Relaxed structures: Pd(111) on C-ended WC(0001) (tungsten carbide structure)

The metal film is strained to fit the substrate, and the learned potential PET-MAD placed it. DFT then relaxed the substrate's upper half and the film's two nearest planes, with the rest of the film rigid.

The substrate's slab alone (36 C and 36 W atoms), relaxed in r2SCAN+rVV10:
72
Lattice="-8.7201 -5.0345 0 0 -10.0691 0 0 0 26.2837" pbc="T T F"
W -7.267 -12.587 5.5
W -5.814 -10.07 5.5
W -2.907 -10.07 5.5
W -7.267 -7.552 5.5
W -4.36 -7.552 5.5
W -1.454 -7.552 5.5
W -5.814 -5.035 5.5
W -2.907 -5.035 5.5
W 0 -5.035 5.5
W -4.36 -2.518 5.5
W -1.453 -2.518 5.5
W 0 -0.001 5.5
C -7.267 -10.908 6.859
C -4.36 -10.908 6.859
C -5.814 -8.391 6.859
C -2.907 -8.391 6.859
C 0 -8.391 6.859
C -7.267 -5.874 6.859
C -4.36 -5.874 6.859
C -1.454 -5.874 6.859
C -5.814 -3.357 6.859
C -2.907 -3.357 6.859
C 0 -3.357 6.859
C -1.454 -0.839 6.859
W -7.267 -12.586 8.296
W -5.813 -10.069 8.296
W -2.907 -10.069 8.296
W -7.267 -7.552 8.296
W -4.36 -7.552 8.296
W -1.453 -7.552 8.296
W -5.813 -5.035 8.296
W -2.907 -5.035 8.296
W 0 -5.035 8.296
W -4.36 -2.517 8.296
W -1.453 -2.517 8.296
W 0 0 8.296
C -7.267 -10.908 9.667
C -4.36 -10.908 9.667
C -5.814 -8.391 9.667
C -2.907 -8.391 9.667
C 0 -8.391 9.667
C -7.267 -5.874 9.667
C -4.36 -5.874 9.667
C -1.453 -5.874 9.667
C -5.814 -3.356 9.667
C -2.907 -3.356 9.667
C 0 -3.356 9.667
C -1.453 -0.839 9.667
W -7.267 -12.586 11.188
W -5.814 -10.069 11.188
W -2.907 -10.069 11.188
W -7.267 -7.552 11.188
W -4.36 -7.552 11.188
W -1.454 -7.552 11.188
W -5.814 -5.035 11.188
W -2.907 -5.035 11.188
W 0 -5.035 11.188
W -4.36 -2.517 11.188
W -1.454 -2.517 11.188
W 0 0 11.188
C -5.815 -13.425 12.274
C -7.268 -10.908 12.274
C -4.361 -10.908 12.274
C -1.455 -10.908 12.274
C -5.815 -8.391 12.274
C -2.908 -8.391 12.274
C -0.001 -8.391 12.274
C -7.268 -5.873 12.274
C -4.361 -5.873 12.274
C -1.455 -5.873 12.274
C -2.908 -3.356 12.274
C -0.001 -3.356 12.274

The strained film alone (52 Pd atoms), relaxed in r2SCAN+rVV10:
52
Lattice="-8.7201 -5.0345 0 0 -10.0691 0 0 0 26.2837" pbc="T T F"
Pd -7.153 -13.157 14.657
Pd -5.141 -11.221 14.657
Pd -7.824 -10.446 14.657
Pd -0.446 -10.059 14.657
Pd -3.129 -9.285 14.657
Pd -5.812 -8.51 14.657
Pd -8.495 -7.736 14.657
Pd -1.116 -7.348 14.657
Pd -3.8 -6.574 14.657
Pd -6.483 -5.799 14.657
Pd -1.787 -4.637 14.657
Pd -4.47 -3.863 14.657
Pd -2.458 -1.927 14.657
Pd -5.59 -12.771 16.893
Pd -8.273 -11.996 16.893
Pd -3.578 -10.835 16.893
Pd -6.261 -10.06 16.893
Pd -1.566 -8.898 16.893
Pd -4.249 -8.124 16.893
Pd -6.932 -7.349 16.893
Pd -2.236 -6.187 16.893
Pd -4.919 -5.413 16.893
Pd -7.603 -4.638 16.893
Pd -0.224 -4.251 16.893
Pd -2.907 -3.476 16.893
Pd -0.895 -1.54 16.893
Pd -4.025 -12.383 19.092
Pd -6.708 -11.609 19.092
Pd -2.012 -10.447 19.092
Pd -4.695 -9.672 19.092
Pd -7.378 -8.898 19.092
Pd 0 -8.511 19.092
Pd -2.683 -7.736 19.092
Pd -5.366 -6.962 19.092
Pd -8.049 -6.187 19.092
Pd -0.671 -5.8 19.092
Pd -3.354 -5.025 19.092
Pd -6.037 -4.251 19.092
Pd -1.342 -3.089 19.092
Pd -7.155 -13.158 21.339
Pd -5.143 -11.221 21.339
Pd -7.826 -10.447 21.339
Pd -0.447 -10.06 21.339
Pd -3.13 -9.285 21.339
Pd -5.813 -8.511 21.339
Pd -8.496 -7.736 21.339
Pd -1.118 -7.349 21.339
Pd -3.801 -6.574 21.339
Pd -6.484 -5.8 21.339
Pd -1.789 -4.638 21.339
Pd -4.472 -3.863 21.339
Pd -2.459 -1.927 21.339
